Relaxed point defects in Hf2IrMn (Amm2)

Each is one defect in a periodic cell, named by the atoms that it adds and removes. Nearby atoms may have rearranged, and its site needn't be the most stable one. Unless it was free, the lattice is the bulk crystal's, which may come from another functional.

One interstitial O atom (Hf8Ir4Mn4O, net moment 12 μB), relaxed in r2SCAN with the lattice free:
17
Lattice="0.0001 -3.1342 10.2905 4.4125 4.7015 -15.4357 -0.0001 4.7978 5.1759" pbc="T T T"
Ir 4.409 4.665 -14.561
Hf 4.406 7.91 -11.754
Ir 4.367 6.323 -9.425
Hf 2.22 3.179 -3.506
O 2.22 4.781 -1.853
Mn 2.22 3.047 -0.699
Mn 2.22 6.489 -0.672
Hf 2.22 1.559 1.636
Hf 2.22 4.77 1.693
Hf 0.02 0.021 3.671
Mn 2.22 1.607 4.433
Mn 2.22 4.812 4.454
Ir 0.031 -1.604 6.02
Hf 2.22 3.193 6.785
Hf 0.007 -1.546 8.816
Hf 0.034 1.641 8.827
Ir 0.072 0.054 11.156
